Relaxed structures from a DFT study of Ru (Fm-3m); in tension along [100]

They can include metastable forms, forms that only their symmetry keeps from distorting, and reference structures, such as a clean host or a free molecule. Many lattices were held, and may come from another functional.

The crystal (Ru), relaxed in r2SCAN with its tensile strain held at 1% and its other strains free:
{"group": "I4/mmm", "cell": {"a": 2.668, "c": 3.823}, "sites": [["Ru", "2a", 0, 0, 0]]}

The crystal (Ru), relaxed in r2SCAN with its tensile strain held at 2.5% and its other strains free:
{"group": "I4/mmm", "cell": {"a": 2.655, "c": 3.879}, "sites": [["Ru", "2a", 0, 0, 0]]}

The crystal (Ru), relaxed in r2SCAN with its tensile strain held at 5% and its other strains free:
{"group": "I4/mmm", "cell": {"a": 2.637, "c": 3.974}, "sites": [["Ru", "2a", 0, 0, 0]]}

The crystal (Ru), relaxed in r2SCAN with its tensile strain held at 7.5% and its other strains free:
{"group": "I4/mmm", "cell": {"a": 2.621, "c": 4.069}, "sites": [["Ru", "2a", 0, 0, 0]]}

The crystal (Ru), relaxed in r2SCAN with its tensile strain held at 10% and its other strains free:
{"group": "I4/mmm", "cell": {"a": 2.607, "c": 4.163}, "sites": [["Ru", "2a", 0, 0, 0]]}

The crystal (Ru), relaxed in r2SCAN with its tensile strain held at 12.5% and its other strains free:
{"group": "I4/mmm", "cell": {"a": 2.593, "c": 4.258}, "sites": [["Ru", "2a", 0, 0, 0]]}

The crystal (Ru), relaxed in r2SCAN with its tensile strain held at 15% and its other strains free:
{"group": "I4/mmm", "cell": {"a": 2.582, "c": 4.352}, "sites": [["Ru", "2a", 0, 0, 0]]}

The crystal (Ru), relaxed in r2SCAN with its tensile strain held at 17.5% and its other strains free:
{"group": "I4/mmm", "cell": {"a": 2.57, "c": 4.447}, "sites": [["Ru", "2a", 0, 0, 0]]}

The crystal (Ru), relaxed in r2SCAN with its tensile strain held at 20% and its other strains free:
{"group": "I4/mmm", "cell": {"a": 2.557, "c": 4.542}, "sites": [["Ru", "2a", 0, 0, 0]]}

The crystal (Ru), relaxed in r2SCAN with its tensile strain held at 25% and its other strains free:
{"group": "I4/mmm", "cell": {"a": 2.532, "c": 4.731}, "sites": [["Ru", "2a", 0, 0, 0]]}

The crystal (Ru), relaxed in r2SCAN with its tensile strain held at 27.5% and its other strains free:
{"group": "I4/mmm", "cell": {"a": 2.52, "c": 4.826}, "sites": [["Ru", "2a", 0, 0, 0]]}

The crystal (Ru), relaxed in r2SCAN with its tensile strain held at 30% and its other strains free:
{"group": "I4/mmm", "cell": {"a": 2.509, "c": 4.92}, "sites": [["Ru", "2a", 0, 0, 0]]}

The crystal (Ru), relaxed in r2SCAN with its tensile strain held at 22.5% and its other strains free:
{"group": "I4/mmm", "cell": {"a": 2.545, "c": 4.636}, "sites": [["Ru", "2a", 0, 0, 0]]}

The crystal (Ru), relaxed in PBEsol with its tensile strain held at 1% and its other strains free:
{"group": "I4/mmm", "cell": {"a": 2.656, "c": 3.807}, "sites": [["Ru", "2a", 0, 0, 0]]}

The crystal (Ru), relaxed in PBEsol with its tensile strain held at 2.5% and its other strains free:
{"group": "I4/mmm", "cell": {"a": 2.644, "c": 3.863}, "sites": [["Ru", "2a", 0, 0, 0]]}

The crystal (Ru), relaxed in PBEsol with its tensile strain held at 5% and its other strains free:
{"group": "I4/mmm", "cell": {"a": 2.626, "c": 3.958}, "sites": [["Ru", "2a", 0, 0, 0]]}

The crystal (Ru), relaxed in PBEsol with its tensile strain held at 7.5% and its other strains free:
{"group": "I4/mmm", "cell": {"a": 2.611, "c": 4.052}, "sites": [["Ru", "2a", 0, 0, 0]]}

The crystal (Ru), relaxed in PBEsol with its tensile strain held at 10% and its other strains free:
{"group": "I4/mmm", "cell": {"a": 2.596, "c": 4.146}, "sites": [["Ru", "2a", 0, 0, 0]]}

The crystal (Ru), relaxed in PBEsol with its tensile strain held at 12.5% and its other strains free:
{"group": "I4/mmm", "cell": {"a": 2.583, "c": 4.24}, "sites": [["Ru", "2a", 0, 0, 0]]}

The crystal (Ru), relaxed in PBEsol with its tensile strain held at 15% and its other strains free:
{"group": "I4/mmm", "cell": {"a": 2.572, "c": 4.334}, "sites": [["Ru", "2a", 0, 0, 0]]}

The crystal (Ru), relaxed in PBEsol with its tensile strain held at 17.5% and its other strains free:
{"group": "I4/mmm", "cell": {"a": 2.56, "c": 4.429}, "sites": [["Ru", "2a", 0, 0, 0]]}

The crystal (Ru), relaxed in PBEsol with its tensile strain held at 20% and its other strains free:
{"group": "I4/mmm", "cell": {"a": 2.548, "c": 4.523}, "sites": [["Ru", "2a", 0, 0, 0]]}

The crystal (Ru), relaxed in PBEsol with its tensile strain held at 25% and its other strains free:
{"group": "I4/mmm", "cell": {"a": 2.523, "c": 4.711}, "sites": [["Ru", "2a", 0, 0, 0]]}

The crystal (Ru), relaxed in PBEsol with its tensile strain held at 27.5% and its other strains free:
{"group": "I4/mmm", "cell": {"a": 2.511, "c": 4.806}, "sites": [["Ru", "2a", 0, 0, 0]]}

The crystal (Ru), relaxed in PBEsol with its tensile strain held at 30% and its other strains free:
{"group": "I4/mmm", "cell": {"a": 2.501, "c": 4.9}, "sites": [["Ru", "2a", 0, 0, 0]]}

The crystal (Ru), relaxed in PBEsol with its tensile strain held at 32.5% and its other strains free:
{"group": "I4/mmm", "cell": {"a": 2.49, "c": 4.994}, "sites": [["Ru", "2a", 0, 0, 0]]}

The crystal (Ru), relaxed in PBEsol with its tensile strain held at 22.5% and its other strains free:
{"group": "I4/mmm", "cell": {"a": 2.535, "c": 4.617}, "sites": [["Ru", "2a", 0, 0, 0]]}

The crystal (Ru), relaxed in RPBE with its tensile strain held at 1% and its other strains free:
{"group": "I4/mmm", "cell": {"a": 2.699, "c": 3.867}, "sites": [["Ru", "2a", 0, 0, 0]]}

The crystal (Ru), relaxed in RPBE with its tensile strain held at 2.5% and its other strains free:
{"group": "I4/mmm", "cell": {"a": 2.687, "c": 3.925}, "sites": [["Ru", "2a", 0, 0, 0]]}

The crystal (Ru), relaxed in RPBE with its tensile strain held at 5% and its other strains free:
{"group": "I4/mmm", "cell": {"a": 2.669, "c": 4.02}, "sites": [["Ru", "2a", 0, 0, 0]]}

The crystal (Ru), relaxed in RPBE with its tensile strain held at 7.5% and its other strains free:
{"group": "I4/mmm", "cell": {"a": 2.653, "c": 4.116}, "sites": [["Ru", "2a", 0, 0, 0]]}

The crystal (Ru), relaxed in RPBE with its tensile strain held at 10% and its other strains free:
{"group": "I4/mmm", "cell": {"a": 2.639, "c": 4.212}, "sites": [["Ru", "2a", 0, 0, 0]]}

The crystal (Ru), relaxed in RPBE with its tensile strain held at 12.5% and its other strains free:
{"group": "I4/mmm", "cell": {"a": 2.626, "c": 4.308}, "sites": [["Ru", "2a", 0, 0, 0]]}

The crystal (Ru), relaxed in RPBE with its tensile strain held at 15% and its other strains free:
{"group": "I4/mmm", "cell": {"a": 2.615, "c": 4.403}, "sites": [["Ru", "2a", 0, 0, 0]]}

The crystal (Ru), relaxed in RPBE with its tensile strain held at 17.5% and its other strains free:
{"group": "I4/mmm", "cell": {"a": 2.604, "c": 4.499}, "sites": [["Ru", "2a", 0, 0, 0]]}

The crystal (Ru), relaxed in RPBE with its tensile strain held at 20% and its other strains free:
{"group": "I4/mmm", "cell": {"a": 2.592, "c": 4.595}, "sites": [["Ru", "2a", 0, 0, 0]]}

The crystal (Ru), relaxed in RPBE with its tensile strain held at 25% and its other strains free:
{"group": "I4/mmm", "cell": {"a": 2.567, "c": 4.786}, "sites": [["Ru", "2a", 0, 0, 0]]}

The crystal (Ru), relaxed in RPBE with its tensile strain held at 27.5% and its other strains free:
{"group": "I4/mmm", "cell": {"a": 2.555, "c": 4.882}, "sites": [["Ru", "2a", 0, 0, 0]]}

The crystal (Ru), relaxed in RPBE with its tensile strain held at 30% and its other strains free:
{"group": "I4/mmm", "cell": {"a": 2.545, "c": 4.978}, "sites": [["Ru", "2a", 0, 0, 0]]}

The crystal (Ru), relaxed in RPBE with its tensile strain held at 22.5% and its other strains free:
{"group": "I4/mmm", "cell": {"a": 2.579, "c": 4.691}, "sites": [["Ru", "2a", 0, 0, 0]]}
